Relaxed structures: P-6m2 GaSe(0001) on P-3m1 BaMg2Bi2(0001)

7 cells of GaSe(0001) on 4 of BaMg2Bi2(0001), with [5-4-10] along [11-20]; the film is strained by −2.3% and −2.3% in the plane and +1.6% along its normal. The learned potential PET-MAD placed the film on the substrate, for up to three pairs of terminations. DFT then relaxed up to 6 Å on each side of the interface, with the rest of the substrate held and the rest of the film rigid, and the same atoms of each slab alone.

The interface (12 Ba, 24 Bi, 56 Ga, 24 Mg and 56 Se atoms), relaxed in r2SCAN+rVV10:
172
Lattice="9.721 0 0 -4.8605 8.4186 0 0 0 69.12" pbc="T T F"
Mg 2.427 1.406 7.274
Mg 7.288 1.406 7.274
Mg -0.003 5.615 7.274
Mg 4.857 5.615 7.274
Bi -0.001 2.807 7.827
Bi 4.86 2.807 7.827
Bi -2.431 7.017 7.827
Bi 2.43 7.017 7.827
Ba 0.003 0.004 10.127
Ba 4.863 0.004 10.127
Ba -2.428 4.213 10.127
Ba 2.433 4.213 10.127
Bi 2.43 1.403 12.33
Bi 7.291 1.403 12.33
Bi 0 5.612 12.33
Bi 4.861 5.612 12.33
Mg 0 2.806 13.262
Mg 4.86 2.806 13.262
Mg -2.43 7.016 13.262
Mg 2.43 7.016 13.262
Mg 2.43 1.403 15.276
Mg 7.291 1.403 15.276
Mg 0 5.612 15.276
Mg 4.861 5.612 15.276
Bi 0 2.806 16.208
Bi 4.86 2.806 16.208
Bi -2.43 7.016 16.208
Bi 2.43 7.016 16.208
Ba 0 0 18.393
Ba 4.861 0 18.393
Ba -2.43 4.209 18.393
Ba 2.43 4.209 18.393
Bi 2.43 1.403 20.578
Bi 7.291 1.403 20.578
Bi 0 5.612 20.578
Bi 4.861 5.612 20.578
Mg 0 2.806 21.51
Mg 4.86 2.806 21.51
Mg -2.43 7.016 21.51
Mg 2.43 7.016 21.51
Mg 2.43 1.403 23.525
Mg 7.291 1.403 23.525
Mg 0 5.612 23.525
Mg 4.861 5.612 23.525
Bi 0 2.806 24.456
Bi 4.86 2.806 24.456
Bi -2.43 7.016 24.456
Bi 2.43 7.016 24.456
Ba 0.004 0 26.636
Ba -2.419 4.205 26.629
Ba 2.429 4.216 26.635
Ba -0.01 8.412 26.636
Bi 2.414 1.421 28.883
Bi 7.276 1.397 28.909
Bi -0.015 5.602 28.924
Bi 4.898 5.615 28.911
Mg 4.839 2.813 29.532
Mg 2.453 6.999 29.524
Mg -0.022 2.772 29.619
Mg -2.414 7.063 29.625
Se 5.953 0.713 32.615
Se -0.265 1.945 32.594
Se 3.224 3.145 32.599
Se 6.682 4.316 32.593
Se 3.87 6.748 32.606
Se -2.349 7.901 32.598
Se 0.439 5.527 32.659
Ga 8.042 0.328 33.803
Ga 1.829 1.53 33.774
Ga 5.293 2.729 33.823
Ga -0.971 3.937 33.831
Ga 2.519 5.133 33.842
Ga 5.97 6.308 33.8
Ga -0.264 7.526 33.839
Ga 8.063 0.33 36.238
Ga 1.819 1.519 36.227
Ga 5.287 2.726 36.246
Ga 5.974 6.331 36.239
Ga -0.965 3.924 36.251
Ga 2.514 5.129 36.255
Ga -0.275 7.536 36.253
Se 5.98 0.72 37.439
Se -0.27 1.923 37.439
Se 3.202 3.126 37.439
Se 6.674 4.328 37.439
Se 0.425 5.531 37.439
Se 3.897 6.734 37.439
Se -2.353 7.936 37.439
Se 8.066 0.325 40.761
Se 1.817 1.528 40.761
Se 5.289 2.73 40.761
Se -0.96 3.933 40.761
Se 2.512 5.136 40.761
Se 5.983 6.338 40.761
Se -0.266 7.541 40.761
Ga 3.901 1.126 41.948
Ga 7.372 2.329 41.948
Ga 1.123 3.531 41.948
Ga 4.595 4.734 41.948
Ga -1.654 5.937 41.948
Ga 1.818 7.139 41.948
Ga -4.431 8.342 41.948
Ga 3.903 1.11 44.377
Ga 7.375 2.313 44.377
Ga 1.125 3.516 44.377
Ga 4.597 4.718 44.377
Ga -1.652 5.921 44.377
Ga 1.82 7.124 44.377
Ga -4.429 8.326 44.377
Se 8.069 0.308 45.568
Se 1.819 1.511 45.568
Se 5.291 2.713 45.568
Se -0.958 3.916 45.568
Se 2.514 5.119 45.568
Se 5.985 6.321 45.568
Se -0.264 7.524 45.568
Se 5.989 0.717 48.888
Se -0.26 1.919 48.888
Se 3.212 3.122 48.888
Se 6.683 4.325 48.888
Se 0.434 5.527 48.888
Se 3.906 6.73 48.888
Se -2.343 7.933 48.888
Ga 8.072 0.316 50.089
Ga 1.823 1.519 50.089
Ga 5.294 2.721 50.089
Ga -0.955 3.924 50.089
Ga 2.517 5.127 50.089
Ga 5.989 6.329 50.089
Ga -0.26 7.532 50.089
Ga 8.063 0.319 52.518
Ga 1.814 1.522 52.518
Ga 5.286 2.724 52.518
Ga -0.963 3.927 52.518
Ga 2.509 5.13 52.518
Ga 5.98 6.332 52.518
Ga -0.269 7.535 52.518
Se 5.98 0.72 53.719
Se -0.27 1.923 53.719
Se 3.202 3.126 53.719
Se 6.674 4.328 53.719
Se 0.425 5.531 53.719
Se 3.897 6.734 53.719
Se -2.353 7.936 53.719
Se 8.066 0.325 57.041
Se 1.817 1.528 57.041
Se 5.289 2.73 57.041
Se -0.96 3.933 57.041
Se 2.512 5.136 57.041
Se 5.983 6.338 57.041
Se -0.266 7.541 57.041
Ga 3.902 1.127 58.239
Ga 7.374 2.33 58.239
Ga 1.125 3.532 58.239
Ga 4.597 4.735 58.239
Ga -1.652 5.938 58.239
Ga 1.819 7.14 58.239
Ga -4.43 8.343 58.239
Ga 3.901 1.125 60.675
Ga 7.373 2.328 60.675
Ga 1.123 3.531 60.675
Ga 4.595 4.733 60.675
Ga -1.654 5.936 60.675
Ga 1.818 7.138 60.675
Ga -4.431 8.341 60.675
Se 8.068 0.325 61.873
Se 1.818 1.527 61.873
Se 5.29 2.73 61.873
Se -0.959 3.933 61.873
Se 2.513 5.135 61.873
Se 5.985 6.338 61.873
Se -0.265 7.54 61.873

The strained slab of P-6m2 GaSe(0001) alone (56 Ga and 56 Se atoms), relaxed in r2SCAN+rVV10:
112
Lattice="9.721 0 0 -4.8605 8.4186 0 0 0 43.2" pbc="T T F"
Se 5.985 0.718 6.968
Se -0.264 1.921 6.968
Se 3.208 3.124 6.968
Se 6.679 4.326 6.968
Se 0.43 5.529 6.968
Se 3.902 6.732 6.968
Se -2.347 7.934 6.968
Ga 8.067 0.316 8.166
Ga 1.818 1.519 8.166
Ga 5.29 2.722 8.166
Ga -0.96 3.924 8.166
Ga 2.512 5.127 8.166
Ga 5.984 6.33 8.166
Ga -0.265 7.532 8.166
Ga 8.069 0.317 10.602
Ga 1.82 1.52 10.602
Ga 5.292 2.722 10.602
Ga -0.957 3.925 10.602
Ga 2.514 5.128 10.602
Ga 5.986 6.33 10.602
Ga -0.263 7.533 10.602
Se 5.985 0.719 11.798
Se -0.264 1.921 11.798
Se 3.208 3.124 11.798
Se 6.68 4.327 11.798
Se 0.43 5.529 11.798
Se 3.902 6.732 11.798
Se -2.347 7.934 11.798
Se 8.072 0.323 15.12
Se 1.823 1.526 15.12
Se 5.295 2.728 15.12
Se -0.954 3.931 15.12
Se 2.517 5.134 15.12
Se 5.989 6.336 15.12
Se -0.26 7.539 15.12
Ga 3.906 1.124 16.307
Ga 7.378 2.327 16.307
Ga 1.129 3.529 16.307
Ga 4.601 4.732 16.307
Ga -1.649 5.935 16.307
Ga 1.823 7.137 16.307
Ga -4.426 8.34 16.307
Ga 3.909 1.108 18.737
Ga 7.38 2.311 18.737
Ga 1.131 3.514 18.737
Ga 4.603 4.716 18.737
Ga -1.646 5.919 18.737
Ga 1.825 7.122 18.737
Ga -4.424 8.324 18.737
Se 8.074 0.306 19.927
Se 1.825 1.509 19.927
Se 5.297 2.712 19.927
Se -0.952 3.914 19.927
Se 2.519 5.117 19.927
Se 5.991 6.32 19.927
Se -0.258 7.522 19.927
Se 5.995 0.715 23.247
Se -0.255 1.918 23.247
Se 3.217 3.12 23.247
Se 6.689 4.323 23.247
Se 0.44 5.526 23.247
Se 3.911 6.728 23.247
Se -2.338 7.931 23.247
Ga 8.077 0.314 24.449
Ga 1.828 1.517 24.449
Ga 5.3 2.719 24.449
Ga -0.949 3.922 24.449
Ga 2.523 5.125 24.449
Ga 5.994 6.327 24.449
Ga -0.255 7.53 24.449
Ga 8.069 0.317 26.878
Ga 1.82 1.52 26.878
Ga 5.292 2.722 26.878
Ga -0.958 3.925 26.878
Ga 2.514 5.128 26.878
Ga 5.986 6.33 26.878
Ga -0.263 7.533 26.878
Se 5.985 0.719 28.078
Se -0.264 1.921 28.078
Se 3.208 3.124 28.078
Se 6.68 4.327 28.078
Se 0.43 5.529 28.078
Se 3.902 6.732 28.078
Se -2.347 7.934 28.078
Se 8.072 0.323 31.4
Se 1.823 1.526 31.4
Se 5.295 2.728 31.4
Se -0.954 3.931 31.4
Se 2.517 5.134 31.4
Se 5.989 6.336 31.4
Se -0.26 7.539 31.4
Ga 3.908 1.125 32.599
Ga 7.38 2.328 32.599
Ga 1.131 3.53 32.599
Ga 4.602 4.733 32.599
Ga -1.647 5.936 32.599
Ga 1.825 7.138 32.599
Ga -4.424 8.341 32.599
Ga 3.907 1.123 35.034
Ga 7.378 2.326 35.034
Ga 1.129 3.529 35.034
Ga 4.601 4.731 35.034
Ga -1.648 5.934 35.034
Ga 1.823 7.137 35.034
Ga -4.426 8.339 35.034
Se 8.073 0.323 36.232
Se 1.824 1.525 36.232
Se 5.296 2.728 36.232
Se -0.953 3.931 36.232
Se 2.518 5.133 36.232
Se 5.99 6.336 36.232
Se -0.259 7.539 36.232

The interface (12 Ba, 24 Bi, 56 Ga, 24 Mg and 56 Se atoms), relaxed in r2SCAN+rVV10:
172
Lattice="9.721 0 0 -4.8605 8.4186 0 0 0 69.12" pbc="T T F"
Mg 2.427 1.406 7.27
Mg 7.288 1.406 7.27
Mg -0.003 5.615 7.27
Mg 4.857 5.615 7.27
Bi -0.001 2.807 7.822
Bi 4.86 2.807 7.822
Bi -2.431 7.017 7.822
Bi 2.43 7.017 7.822
Ba 0.003 0.004 10.122
Ba 4.863 0.004 10.122
Ba -2.428 4.213 10.122
Ba 2.433 4.213 10.122
Bi 2.43 1.403 12.325
Bi 7.291 1.403 12.325
Bi 0 5.612 12.325
Bi 4.861 5.612 12.325
Mg 0 2.806 13.257
Mg 4.86 2.806 13.257
Mg -2.43 7.016 13.257
Mg 2.43 7.016 13.257
Mg 2.43 1.403 15.272
Mg 7.291 1.403 15.272
Mg 0 5.612 15.272
Mg 4.861 5.612 15.272
Bi 0 2.806 16.204
Bi 4.86 2.806 16.204
Bi -2.43 7.016 16.204
Bi 2.43 7.016 16.204
Ba 0 0 18.389
Ba 4.861 0 18.389
Ba -2.43 4.209 18.389
Ba 2.43 4.209 18.389
Bi 2.43 1.403 20.573
Bi 7.291 1.403 20.573
Bi 0 5.612 20.573
Bi 4.861 5.612 20.573
Mg 0 2.806 21.505
Mg 4.86 2.806 21.505
Mg -2.43 7.016 21.505
Mg 2.43 7.016 21.505
Mg 2.43 1.403 23.52
Mg 7.291 1.403 23.52
Mg 0 5.612 23.52
Mg 4.861 5.612 23.52
Bi 0 2.806 24.452
Bi 4.86 2.806 24.452
Bi -2.43 7.016 24.452
Bi 2.43 7.016 24.452
Ba -0.002 0.011 26.63
Ba 2.431 4.208 26.631
Ba 7.28 4.199 26.63
Ba 0.012 8.413 26.629
Bi 2.458 1.405 28.896
Bi 7.283 1.402 28.927
Bi -0.018 5.588 28.898
Bi 4.841 5.636 28.895
Mg -2.436 7.018 29.51
Mg 0.033 2.782 29.586
Mg 4.858 2.852 29.608
Mg 2.391 6.99 29.596
Se 3.882 0.128 32.598
Se 1.062 2.562 32.596
Se 4.572 3.725 32.596
Se -1.708 4.956 32.602
Se 1.807 6.183 32.596
Se 5.273 7.384 32.602
Se 7.344 1.347 32.663
Ga -0.294 0.947 33.839
Ga 3.172 2.128 33.788
Ga 6.653 3.353 33.837
Ga 0.38 4.57 33.79
Ga 3.891 5.77 33.786
Ga -2.376 6.963 33.822
Ga 1.09 8.167 33.837
Ga 3.17 2.148 36.232
Ga 0.4 4.565 36.233
Ga 3.877 5.755 36.232
Ga -2.378 6.962 36.247
Ga -0.29 0.95 36.253
Ga 6.644 3.357 36.252
Ga 1.092 8.16 36.252
Se 3.871 0.147 37.437
Se 7.343 1.35 37.437
Se 1.093 2.552 37.437
Se 4.565 3.755 37.437
Se -1.684 4.958 37.437
Se 1.788 6.16 37.437
Se 5.259 7.363 37.437
Se 1.791 0.556 40.757
Se 5.263 1.758 40.757
Se -0.987 2.961 40.757
Se 2.485 4.164 40.757
Se 5.957 5.366 40.757
Se -0.292 6.569 40.757
Se 3.18 7.772 40.757
Ga 3.874 0.155 41.959
Ga 7.346 1.357 41.959
Ga 1.096 2.56 41.959
Ga 4.568 3.763 41.959
Ga -1.681 4.965 41.959
Ga 1.791 6.168 41.959
Ga 5.263 7.371 41.959
Ga 3.865 0.158 44.387
Ga 7.337 1.36 44.387
Ga 1.088 2.563 44.387
Ga 4.56 3.766 44.387
Ga -1.689 4.968 44.387
Ga 1.782 6.171 44.387
Ga 5.254 7.374 44.387
Se 1.782 0.559 45.588
Se 5.253 1.762 45.588
Se -0.996 2.965 45.588
Se 2.476 4.167 45.588
Se 5.948 5.37 45.588
Se -0.301 6.572 45.588
Se 3.17 7.775 45.588
Se 3.869 0.164 48.91
Se 7.34 1.367 48.91
Se 1.091 2.569 48.91
Se 4.563 3.772 48.91
Se -1.686 4.974 48.91
Se 1.786 6.177 48.91
Se 5.257 7.38 48.91
Ga -0.297 0.965 50.097
Ga 3.175 2.167 50.097
Ga 6.646 3.37 50.097
Ga 0.397 4.573 50.097
Ga 3.869 5.776 50.097
Ga -2.38 6.978 50.097
Ga 1.091 8.181 50.097
Ga -0.295 0.949 52.526
Ga 3.177 2.152 52.526
Ga 6.649 3.354 52.526
Ga 0.399 4.557 52.526
Ga 3.871 5.76 52.526
Ga -2.378 6.962 52.526
Ga 1.094 8.165 52.526
Se 3.871 0.147 53.717
Se 7.343 1.35 53.717
Se 1.093 2.552 53.717
Se 4.565 3.755 53.717
Se -1.684 4.958 53.717
Se 1.788 6.16 53.717
Se 5.259 7.363 53.717
Se 1.791 0.556 57.037
Se 5.263 1.758 57.037
Se -0.987 2.961 57.037
Se 2.485 4.164 57.037
Se 5.957 5.366 57.037
Se -0.292 6.569 57.037
Se 3.18 7.772 57.037
Ga 3.872 0.152 58.238
Ga 7.344 1.355 58.238
Ga 1.095 2.557 58.238
Ga 4.566 3.76 58.238
Ga -1.683 4.962 58.238
Ga 1.789 6.165 58.238
Ga 5.261 7.368 58.238
Ga 3.875 0.154 60.678
Ga 7.346 1.357 60.678
Ga 1.097 2.559 60.678
Ga 4.569 3.762 60.678
Ga -1.68 4.965 60.678
Ga 1.792 6.167 60.678
Ga 5.263 7.37 60.678
Se 1.793 0.555 61.872
Se 5.265 1.757 61.872
Se -0.984 2.96 61.872
Se 2.487 4.163 61.872
Se 5.959 5.365 61.872
Se -0.29 6.568 61.872
Se 3.182 7.771 61.872

The strained slab of P-6m2 GaSe(0001) alone (56 Ga and 56 Se atoms), relaxed in r2SCAN+rVV10:
112
Lattice="9.721 0 0 -4.8605 8.4186 0 0 0 43.2" pbc="T T F"
Se 3.874 0.139 6.967
Se 7.346 1.342 6.967
Se 1.097 2.545 6.967
Se 4.568 3.747 6.967
Se -1.681 4.95 6.967
Se 1.791 6.152 6.967
Se 5.263 7.355 6.967
Ga -0.293 0.94 8.165
Ga 3.178 2.143 8.165
Ga 6.65 3.346 8.165
Ga 0.401 4.548 8.165
Ga 3.873 5.751 8.165
Ga -2.376 6.954 8.165
Ga 1.095 8.156 8.165
Ga -0.293 0.946 10.602
Ga 3.179 2.148 10.602
Ga 6.65 3.351 10.602
Ga 0.401 4.554 10.602
Ga 3.873 5.756 10.602
Ga -2.376 6.959 10.602
Ga 1.095 8.162 10.602
Se 3.872 0.145 11.798
Se 7.344 1.348 11.798
Se 1.094 2.55 11.798
Se 4.566 3.753 11.798
Se -1.683 4.956 11.798
Se 1.789 6.159 11.798
Se 5.261 7.361 11.798
Se 1.792 0.554 15.117
Se 5.264 1.756 15.117
Se -0.985 2.959 15.117
Se 2.486 4.162 15.117
Se 5.958 5.364 15.117
Se -0.291 6.567 15.117
Se 3.181 7.77 15.117
Ga 3.875 0.153 16.319
Ga 7.347 1.356 16.319
Ga 1.098 2.558 16.319
Ga 4.569 3.761 16.319
Ga -1.68 4.964 16.319
Ga 1.792 6.166 16.319
Ga 5.264 7.369 16.319
Ga 3.867 0.156 18.748
Ga 7.338 1.359 18.748
Ga 1.089 2.561 18.748
Ga 4.561 3.764 18.748
Ga -1.688 4.966 18.748
Ga 1.784 6.169 18.748
Ga 5.255 7.372 18.748
Se 1.783 0.557 19.948
Se 5.255 1.76 19.948
Se -0.995 2.963 19.948
Se 2.477 4.165 19.948
Se 5.949 5.368 19.948
Se -0.3 6.571 19.948
Se 3.172 7.773 19.948
Se 3.87 0.162 23.27
Se 7.341 1.365 23.27
Se 1.092 2.567 23.27
Se 4.564 3.77 23.27
Se -1.685 4.973 23.27
Se 1.787 6.175 23.27
Se 5.258 7.378 23.27
Ga -0.296 0.963 24.457
Ga 3.176 2.166 24.457
Ga 6.648 3.368 24.457
Ga 0.398 4.571 24.457
Ga 3.87 5.774 24.457
Ga -2.379 6.976 24.457
Ga 1.093 8.179 24.457
Ga -0.294 0.947 26.887
Ga 3.178 2.15 26.887
Ga 6.65 3.353 26.887
Ga 0.4 4.555 26.887
Ga 3.872 5.758 26.887
Ga -2.377 6.961 26.887
Ga 1.095 8.163 26.887
Se 3.872 0.145 28.077
Se 7.344 1.348 28.077
Se 1.094 2.55 28.077
Se 4.566 3.753 28.077
Se -1.683 4.956 28.077
Se 1.789 6.159 28.077
Se 5.261 7.361 28.077
Se 1.792 0.554 31.397
Se 5.264 1.756 31.397
Se -0.985 2.959 31.397
Se 2.486 4.162 31.397
Se 5.958 5.364 31.397
Se -0.291 6.567 31.397
Se 3.181 7.77 31.397
Ga 3.873 0.15 32.598
Ga 7.345 1.353 32.598
Ga 1.096 2.555 32.598
Ga 4.568 3.758 32.598
Ga -1.682 4.961 32.598
Ga 1.79 6.163 32.598
Ga 5.262 7.366 32.598
Ga 3.876 0.152 35.038
Ga 7.348 1.355 35.038
Ga 1.098 2.558 35.038
Ga 4.57 3.76 35.038
Ga -1.679 4.963 35.038
Ga 1.793 6.166 35.038
Ga 5.265 7.368 35.038
Se 1.794 0.553 36.233
Se 5.266 1.756 36.233
Se -0.983 2.958 36.233
Se 2.488 4.161 36.233
Se 5.96 5.364 36.233
Se -0.289 6.566 36.233
Se 3.183 7.769 36.233
